Relaxed surfaces of Dy2O3 (Ia-3)

Miller indices refer to the conventional cell with roughly a = 10.5 Å. A slab's termination, or an adsorbate's site, needn't be the most stable one. Unless it was free, the lattice is the bulk crystal's, which may come from another functional.

A (111) slab (64 Dy and 96 O atoms), relaxed in LDA:
160
Lattice="14.7779 0 0 7.3889 12.798 0 0 0 26.4567" pbc="T T F"
O 5.603 3.219 7.733
O 9.189 3.243 7.733
O 7.375 6.336 7.733
O 7.613 0.04 8.053
O 3.618 6.185 8.053
O 10.936 6.573 8.053
O 16.729 3.427 8.216
O 14.959 6.462 8.203
O 9.381 9.395 8.216
O 12.894 9.41 8.203
O 16.48 9.724 8.203
O 18.223 12.774 8.216
Dy 7.389 4.266 8.456
Dy 5.875 1.268 8.615
Dy 10.742 4.454 8.615
Dy 5.55 7.076 8.615
Dy 12.922 7.229 8.553
Dy 16.834 7.576 8.553
Dy 14.578 10.791 8.553
Dy 9.238 1.342 8.782
Dy 3.933 4.127 8.782
Dy 14.877 4.343 8.794
Dy 8.996 7.329 8.782
Dy 11.101 10.54 8.794
Dy 18.356 10.712 8.794
Dy 12.622 0.893 9.033
Dy 1.851 1.42 9.033
Dy 7.693 10.485 9.033
O 14.481 2.085 9.174
O 20.51 11.498 9.174
O 9.343 12.013 9.174
O 12.815 5.02 9.392
O 18.801 8.588 9.392
O 12.718 11.988 9.392
O 3.926 1.859 9.558
O 11.205 2.47 9.558
O 7.036 8.469 9.558
O 7.328 2.31 9.754
O 9.114 5.191 9.754
O 5.725 5.297 9.754
O 16.474 7.465 10.687
O 13.005 7.597 10.687
O 14.854 10.535 10.687
O 15.103 4.336 10.93
O 10.982 10.348 10.93
O 18.249 10.912 10.93
O 9.397 0.806 11.049
O 3.388 4.257 11.049
O 9.381 7.735 11.049
O 12.832 0.807 11.186
O 1.672 1.282 11.186
O 7.663 10.709 11.186
Dy 14.488 2.282 11.537
Dy 13.158 5.463 11.518
Dy 18.246 8.664 11.518
Dy 20.336 11.407 11.537
Dy 12.93 11.47 11.518
Dy 9.509 11.908 11.537
Dy 11.029 2.14 11.729
Dy 3.728 2.177 11.729
Dy 7.41 8.481 11.729
Dy 14.778 8.532 11.723
Dy 7.646 2.017 11.889
Dy 5.313 5.168 11.889
Dy 9.208 5.612 11.889
Dy 16.666 5.607 11.907
Dy 11.301 8.359 11.907
Dy 16.367 11.63 11.907
O 5.697 3.018 12.26
O 9.316 3.425 12.26
O 7.154 6.356 12.26
O 3.996 0.011 12.396
O 12.77 3.455 12.396
O 5.401 9.331 12.396
O 11.302 6.162 12.486
O 18.568 6.707 12.486
O 14.463 12.727 12.486
O 14.703 6.536 12.759
O 16.544 9.466 12.759
O 13.086 9.595 12.759
O 14.853 1.996 13.697
O 9.081 11.735 13.697
O 20.401 11.864 13.697
O 10.987 1.825 13.97
O 3.476 2.37 13.97
O 7.704 8.603 13.97
O 16.786 5.077 14.061
O 10.781 8.521 14.061
O 16.766 11.999 14.061
O 7.624 2.176 14.197
O 5.462 5.107 14.197
O 9.081 5.514 14.197
Dy 3.477 0.173 14.549
Dy 12.89 2.925 14.549
Dy 5.8 9.7 14.549
Dy 5.57 2.92 14.567
Dy 9.465 3.364 14.567
Dy 7.132 6.515 14.567
Dy 0 0 14.734
Dy 7.368 0.051 14.728
Dy 3.749 6.392 14.728
Dy 11.05 6.355 14.728
Dy 16.398 3.069 14.939
Dy 15.067 6.25 14.919
Dy 12.657 9.422 14.919
Dy 9.237 9.86 14.939
Dy 16.609 9.923 14.919
Dy 18.699 12.666 14.939
O 13.106 7.25 15.27
O 16.724 7.725 15.27
O 14.504 10.621 15.27
O 5.397 0.797 15.408
O 11.39 4.275 15.408
O 5.38 7.726 15.408
O 14.453 4.196 15.527
O 18.696 10.418 15.527
O 11.185 10.982 15.527
O 1.773 0.935 15.769
O 13.081 1.067 15.769
O 7.313 10.795 15.769
O 9.052 3.235 16.703
O 5.664 3.341 16.703
O 7.45 6.222 16.703
O 7.742 0.063 16.899
O 3.573 6.062 16.899
O 10.852 6.673 16.899
O 16.74 3.512 17.065
O 9.449 9.342 17.065
O 18.144 12.742 17.065
O 15.075 6.447 17.283
O 12.824 9.317 17.283
O 16.435 9.832 17.283
Dy 12.927 7.112 17.423
Dy 16.934 7.639 17.423
Dy 14.473 10.845 17.423
Dy 5.781 1.203 17.675
Dy 14.679 4.189 17.663
Dy 10.845 4.405 17.675
Dy 5.54 7.19 17.675
Dy 18.589 10.618 17.663
Dy 11.066 10.79 17.663
Dy 9.228 1.456 17.841
Dy 4.036 4.078 17.841
Dy 8.903 7.264 17.841
Dy 12.722 0.956 17.904
Dy 1.856 1.303 17.904
Dy 7.589 10.54 17.904
Dy 7.389 4.266 18.001
O 12.827 5.105 18.241
O 18.722 8.556 18.241
O 12.786 11.935 18.241
O 14.597 2.07 18.254
O 20.464 11.606 18.254
O 9.273 11.92 18.254
O 3.841 1.959 18.404
O 11.16 2.347 18.404
O 7.165 8.492 18.404
O 7.403 2.196 18.723
O 5.589 5.289 18.723
O 9.174 5.313 18.723

A (332) slab (80 Dy and 120 O atoms), relaxed in LDA with the first 78 atoms held:
200
Lattice="14.7779 0 0 0 17.3286 0 0 0 27.1557" pbc="T T F"
Dy 0 15.753 11.437
Dy 7.389 15.753 11.437
O 7.079 2.684 11.485
O 10.773 11.43 11.524
Dy 3.934 15.651 11.653
Dy 5.781 12.705 11.777
O 12.781 16.652 11.955
O 2.008 8.024 12.126
Dy 1.847 12.909 12.138
Dy 9.236 12.909 12.138
O 9.086 8.48 12.187
Dy 12.691 12.501 12.21
O 0.086 4.937 12.299
O 5.467 8.097 12.255
Dy 7.15 9.554 12.334
O 14.553 13.702 12.335
O 9.161 16.843 12.294
O 5.702 16.99 12.268
O 3.47 5.339 12.477
O 11.169 14.094 12.531
O 10.998 4.81 12.57
Dy 3.694 9.452 12.551
Dy 11.083 9.452 12.551
O 3.919 13.565 12.625
O 1.687 1.914 12.834
O 13.005 2.06 12.808
O 7.613 5.202 12.767
Dy 0.239 9.35 12.767
O 1.922 10.807 12.846
O 7.303 13.966 12.802
Dy 9.476 6.403 12.891
O 13.08 10.424 12.914
Dy 5.542 5.995 12.963
Dy 12.931 5.995 12.963
O 5.381 10.88 12.976
O 9.386 2.252 13.146
Dy 1.608 6.199 13.324
Dy 3.455 3.253 13.448
O 11.394 7.474 13.578
O 0.31 16.22 13.616
Dy 0 3.151 13.665
Dy 7.389 3.151 13.665
O 14.468 7.41 13.713
O 3.384 16.156 13.751
Dy 11.323 3.049 13.881
Dy 13.17 0.102 14.005
O 5.392 4.049 14.183
Dy 1.847 0.306 14.366
Dy 9.236 0.306 14.366
O 9.397 12.75 14.354
O 1.697 13.206 14.415
Dy 5.302 17.226 14.438
O 1.773 4.241 14.521
O 13.091 4.387 14.496
O 7.475 9.663 14.527
O 12.856 12.823 14.483
O 7.164 1.099 14.562
Dy 14.538 14.28 14.562
O 10.859 10.065 14.704
O 3.78 1.492 14.759
O 3.609 9.536 14.798
Dy 3.694 14.178 14.778
Dy 11.083 14.178 14.778
O 11.308 0.962 14.853
O 14.692 1.364 15.03
O 5.616 6.786 15.036
O 0.224 9.928 14.995
Dy 7.628 14.076 14.995
O 9.076 6.64 15.061
Dy 2.087 11.129 15.119
O 5.691 15.15 15.142
O 9.311 15.533 15.074
Dy 5.542 10.721 15.191
Dy 12.931 10.721 15.191
O 12.77 15.606 15.203
O 1.997 6.978 15.374
Dy 8.997 10.925 15.552
Dy 10.844 7.979 15.676
O 9.094 16.343 7.665
O 5.533 15.918 7.85
O 2.025 15.958 7.82
O 14.764 12.888 7.903
Dy 7.076 17.266 8.004
O 10.987 12.833 8.246
O 3.541 13.147 8.155
Dy 3.66 17.301 8.194
O 7.569 13.08 8.316
Dy 11.048 17.254 8.277
O 13.033 0.639 8.409
O 12.983 9.854 8.449
Dy 0.326 17.238 8.411
O 1.989 1.289 8.458
O 5.503 1.323 8.503
O 1.785 9.847 8.451
Dy 9.416 14.252 8.466
Dy 12.972 13.783 8.633
Dy 5.509 13.854 8.563
Dy 1.612 14.071 8.776
O 9.343 10.105 8.862
Dy 0.002 10.993 9.004
Dy 3.337 11.186 9.097
O 11.367 15.403 9.148
O 0.21 6.781 9.287
Dy 11.317 10.927 9.328
Dy 7.495 11.109 9.28
O 14.436 15.295 9.316
O 3.466 6.734 9.466
Dy 13.263 8.084 9.643
Dy 1.844 8.163 9.823
O 5.435 11.869 9.765
O 9.397 3.355 10.035
Dy 9.255 8.274 10.01
O 7.497 0.167 10.067
O 12.881 3.436 10.075
O 1.698 3.861 10.126
Dy 5.243 7.79 10.101
O 7.121 8.958 10.056
O 1.734 12.123 10.098
O 13.099 12.248 10.072
O 10.837 0.627 10.238
Dy 14.567 4.873 10.16
O 3.658 0.093 10.339
O 3.832 9.4 10.348
Dy 11.116 4.643 10.434
Dy 3.601 4.814 10.386
O 0.235 0.51 10.517
O 11.298 8.807 10.456
Dy 12.961 1.326 10.619
Dy 2.087 1.773 10.579
Dy 7.682 4.615 10.647
O 5.763 5.661 10.643
O 9.318 6.114 10.552
O 14.709 9.285 10.593
O 9.077 14.516 10.596
O 5.631 14.643 10.585
Dy 5.528 1.295 10.68
O 12.695 6.169 10.766
O 2.007 14.872 10.928
Dy 8.985 1.508 11.088
O 4.035 2.78 11.334
Dy 10.866 15.849 11.262
O 7.723 11.479 11.386
O 7.758 3.598 15.791
O 4.058 12.239 15.804
Dy 7.336 7.832 15.946
O 10.731 3.506 15.972
Dy 14.757 7.817 15.966
O 7.09 12.16 15.974
Dy 3.869 7.71 16.212
Dy 5.761 4.839 16.321
O 12.74 8.797 16.425
Dy 9.236 5.114 16.52
O 2.065 0.196 16.572
Dy 12.72 4.651 16.61
Dy 1.834 4.97 16.561
O 9.05 0.648 16.688
Dy 7.105 1.706 16.664
O 14.57 5.721 16.72
O 0.08 14.402 16.737
O 5.461 0.201 16.765
O 9.158 8.988 16.803
O 5.75 9.173 16.764
Dy 11.207 1.519 16.925
Dy 3.673 1.717 16.895
O 3.849 5.603 16.887
O 11.14 6.135 16.892
O 3.478 14.891 16.863
O 10.95 14.202 16.989
Dy 0.199 1.504 17.169
O 7.395 6.068 17.214
Dy 9.549 15.858 17.226
O 13.058 2.599 17.34
O 1.886 2.893 17.318
O 5.43 2.91 17.287
O 1.699 11.483 17.276
O 13.093 11.51 17.264
O 7.677 14.681 17.282
Dy 5.531 15.403 17.303
Dy 12.95 15.496 17.501
O 9.367 11.743 17.629
Dy 1.515 15.636 17.679
O 0.355 8.602 17.91
O 11.326 16.914 17.853
Dy 3.448 12.814 17.963
O 14.54 16.914 18.03
Dy 7.244 12.569 18.07
O 3.5 8.42 18.224
Dy 11.491 12.468 18.266
Dy 13.299 9.676 18.436
Dy 0.065 12.708 18.354
O 5.441 13.589 18.478
Dy 1.856 9.881 18.694
Dy 9.272 9.919 18.691
Dy 5.233 9.521 18.799
O 13.002 13.815 18.888
O 1.804 13.887 18.903
O 7.245 10.587 19.079
O 3.856 10.991 19.074
O 11.286 10.417 19.18
O 0.024 10.832 19.453

A (332) slab (80 Dy and 120 O atoms), relaxed in LDA with the first 77 atoms held:
200
Lattice="14.7779 0 0 0 17.3286 0 0 0 27.3844" pbc="T T F"
O 9.386 0.677 11.656
Dy 1.608 4.624 11.834
Dy 3.455 1.677 11.957
O 11.394 5.898 12.087
O 0.31 14.645 12.126
Dy 0 1.575 12.174
Dy 7.389 1.575 12.174
O 14.468 5.835 12.222
O 3.384 14.581 12.261
Dy 11.323 1.473 12.391
Dy 13.17 15.855 12.514
O 5.392 2.474 12.692
O 9.397 11.175 12.863
O 1.697 11.631 12.924
Dy 5.302 15.651 12.947
Dy 1.847 16.06 12.875
Dy 9.236 16.06 12.875
O 1.773 2.666 13.031
O 13.091 2.812 13.005
O 7.475 8.088 13.036
O 12.856 11.248 12.992
Dy 14.538 12.705 13.071
O 7.164 16.853 13.072
O 10.859 8.489 13.214
O 3.609 7.96 13.307
Dy 3.694 12.603 13.288
Dy 11.083 12.603 13.288
O 3.78 17.245 13.268
O 11.308 16.716 13.362
O 5.616 5.211 13.545
O 0.224 8.353 13.504
Dy 7.628 12.501 13.504
O 14.692 17.117 13.539
O 9.076 5.065 13.571
Dy 2.087 9.554 13.628
O 9.311 13.957 13.584
Dy 5.542 9.146 13.7
Dy 12.931 9.146 13.7
O 5.691 13.574 13.651
O 12.77 14.03 13.713
O 1.997 5.403 13.883
Dy 8.997 9.35 14.061
Dy 10.844 6.403 14.185
O 4.005 10.624 14.315
O 7.699 2.042 14.354
Dy 0 6.301 14.402
Dy 7.389 6.301 14.402
O 10.773 1.978 14.489
O 7.079 10.561 14.45
Dy 3.934 6.199 14.618
Dy 5.781 3.253 14.742
O 12.781 7.2 14.92
Dy 1.847 3.457 15.103
Dy 9.236 3.457 15.103
O 2.008 15.901 15.091
Dy 12.691 3.049 15.175
O 5.702 7.538 15.233
O 5.467 15.974 15.22
O 9.086 16.357 15.152
Dy 7.15 0.102 15.299
O 14.553 4.25 15.3
O 9.161 7.392 15.259
O 0.086 12.814 15.264
O 3.47 13.215 15.442
Dy 3.694 0 15.516
Dy 11.083 0 15.516
O 11.169 4.642 15.496
O 10.998 12.686 15.535
O 3.919 4.113 15.59
O 7.613 13.079 15.732
Dy 0.239 17.226 15.732
O 1.922 1.355 15.811
O 7.303 4.514 15.767
O 1.687 9.791 15.799
O 13.005 9.937 15.773
O 13.08 0.972 15.879
Dy 9.476 14.28 15.856
O 0.203 5.139 7.74
O 3.359 5.086 8.016
Dy 13.247 6.354 8.255
O 12.914 1.845 8.545
O 1.717 2.103 8.476
Dy 1.857 6.512 8.522
O 9.386 1.848 8.571
Dy 14.62 3.206 8.65
Dy 5.205 6.218 8.595
Dy 9.238 6.606 8.6
O 7.18 7.126 8.626
O 7.389 16.069 8.644
O 11.305 7.177 8.847
O 3.663 7.729 8.831
Dy 3.606 3.171 8.913
O 10.943 16.373 8.891
Dy 11.111 3.018 8.958
O 3.629 15.953 8.951
O 0.186 16.254 9.048
O 5.708 4.044 9.128
O 9.382 4.563 9.08
O 14.672 7.535 9.136
Dy 2.064 0.058 9.223
Dy 7.677 3.055 9.183
O 5.615 13.019 9.176
O 9.19 13.039 9.182
O 12.764 4.578 9.306
Dy 12.932 17.067 9.283
Dy 5.553 16.932 9.37
Dy 9.003 17.225 9.508
O 1.956 13.28 9.615
Dy 7.395 14.16 9.739
Dy 10.746 14.374 9.825
O 4.016 1.203 9.895
O 7.034 1.175 10.036
O 7.644 9.964 10.039
Dy 0.106 14.273 10.02
Dy 3.935 14.067 10.072
O 10.84 9.938 10.234
Dy 5.877 11.243 10.355
O 12.826 15.08 10.481
Dy 9.245 11.361 10.579
O 2.001 6.422 10.669
O 5.383 6.489 10.73
O 9.114 6.928 10.679
Dy 1.856 11.424 10.743
O 0.094 3.364 10.8
Dy 7.13 8.055 10.77
Dy 12.641 10.965 10.845
O 14.506 12.137 10.782
O 9.136 15.306 10.824
O 5.719 15.408 10.809
O 3.468 3.769 10.976
Dy 3.675 7.949 11.012
Dy 11.14 7.982 10.97
O 11 3.237 11.08
O 11.229 12.603 11.09
O 3.919 11.942 11.175
O 1.678 0.35 11.343
O 13.009 0.502 11.315
O 7.649 3.663 11.257
Dy 0.24 7.794 11.277
O 1.89 9.275 11.288
O 7.315 12.455 11.331
Dy 9.525 4.878 11.427
O 13.117 8.873 11.441
Dy 5.541 4.418 11.471
Dy 12.945 4.447 11.493
O 5.361 9.294 11.479
O 5.367 1.463 15.966
Dy 5.552 13.804 15.977
Dy 12.91 13.816 15.959
O 9.399 10.147 16.091
Dy 1.665 13.981 16.395
O 0.354 6.719 16.54
Dy 7.324 10.976 16.544
Dy 3.484 11.106 16.501
O 11.42 15.402 16.539
O 3.361 6.641 16.705
O 14.456 15.336 16.724
Dy 11.415 10.875 16.8
Dy 0.015 11.054 16.829
O 5.449 11.823 16.94
Dy 13.155 8.009 17.073
Dy 1.842 8.27 17.235
O 9.454 3.315 17.308
Dy 9.258 8.165 17.286
O 1.653 3.807 17.421
Dy 14.484 4.865 17.402
Dy 5.354 7.828 17.353
O 1.79 12.109 17.424
O 13.016 12.244 17.438
O 7.46 0.253 17.478
O 12.828 3.304 17.522
O 7.232 8.95 17.514
O 10.824 0.643 17.641
Dy 11.058 4.861 17.633
O 3.598 0.116 17.733
Dy 3.819 4.706 17.657
O 11.243 8.88 17.727
O 3.766 9.214 17.651
Dy 7.586 4.683 17.903
O 14.774 9.151 17.936
O 5.6 14.803 17.937
Dy 2.149 1.728 17.964
O 9.282 6.058 18.026
O 12.79 6.052 18.013
O 9.058 14.717 17.982
O 0.26 0.513 18.05
Dy 12.887 1.185 18.051
O 5.685 5.755 18.08
Dy 5.531 1.374 18.263
O 1.97 15.066 18.434
Dy 8.874 1.49 18.473
O 3.906 2.766 18.627
Dy 10.738 15.986 18.606
Dy 14.754 15.814 18.713
O 7.151 2.767 18.794
Dy 7.395 15.872 18.789
Dy 4.038 15.728 18.89
O 12.783 16.605 19.21
O 5.617 16.988 19.617
O 9.113 17.005 19.618

A (110) slab (32 Dy and 48 O atoms), relaxed in LDA with the first 33 atoms held:
80
Lattice="9.0496 0 0 -3.0165 8.532 0 0 0 28.8203" pbc="T T F"
Dy 3.212 1.343 11.604
Dy 6.229 5.609 11.604
O 4.05 5.19 11.679
O 1.983 3.193 11.764
O -0.527 5.505 11.754
Dy 3.212 7.327 11.843
O 2.228 0.08 13.141
Dy 6.229 1.995 13.212
O -0.527 2.176 13.227
O 1.983 6.263 13.365
Dy 0 0 13.451
O 4.05 2.269 13.537
Dy 3.017 4.266 13.451
O 6.56 6.356 13.676
Dy -0.195 6.537 13.691
O 3.805 8.452 13.761
Dy 2.821 1.205 15.059
O 6.56 3.027 15.149
O 4.05 5.339 15.138
O 1.983 3.342 15.224
Dy -0.195 2.923 15.298
Dy 2.821 7.189 15.298
O 0.667 0.795 15.448
O -0.527 5.116 15.373
Dy 6.229 5.194 15.538
O 0.667 7.731 15.459
O 6.7 0.006 16.835
O 3.805 1.904 16.921
Dy 3.212 4.128 16.906
Dy 6.033 2.133 17.146
Dy 0 6.399 17.146
O -2.228 6.708 17.06
O 2.228 6.09 17.231
O 1.124 1.261 7.837
Dy 5.734 5.454 7.823
O 0.581 7.205 7.791
O 4.998 7.493 7.883
O 6.785 3.544 8.043
Dy 2.792 7.167 8.039
Dy -0.205 2.897 8.073
O 3.736 5.06 8.142
O 5.438 0.71 8.212
Dy 3.219 0.796 8.229
O 0.67 4.244 9.418
Dy -2.843 8.403 9.408
O 6.792 6.152 9.527
Dy 5.979 2.161 9.663
O 3.774 2.416 9.679
Dy -0.01 6.37 9.716
O 8.25 1.854 9.814
Dy 2.831 4.369 10.003
O 2.204 6.589 10.026
O -0.638 8.485 10.041
O 5.368 0.814 11.443
Dy -0.214 3.344 11.402
O 5.379 7.762 11.423
O 6.569 3.424 11.539
Dy 8.837 0.144 17.348
O -0.789 2.361 17.389
O 5.374 4.274 17.461
O 2.312 3.432 18.831
Dy 2.792 7.571 18.77
O -0.644 5.065 18.868
O 0.536 7.674 18.883
Dy 3.187 1.315 19.007
O 0.984 0.911 19.109
O 5.475 1.247 19.119
Dy 6.254 5.61 19.073
O 5.005 7.468 19.158
Dy 0.118 3.033 19.387
O 5.252 4.246 20.432
Dy 0.233 6.177 20.538
O 2.486 6.361 20.518
Dy 2.959 4.227 20.71
Dy 5.999 8.494 20.678
O 7.885 1.84 20.779
O -1.828 6.767 20.842
Dy 5.739 2.299 20.915
O 3.591 2.071 21.02
O 0.841 4.194 21.084
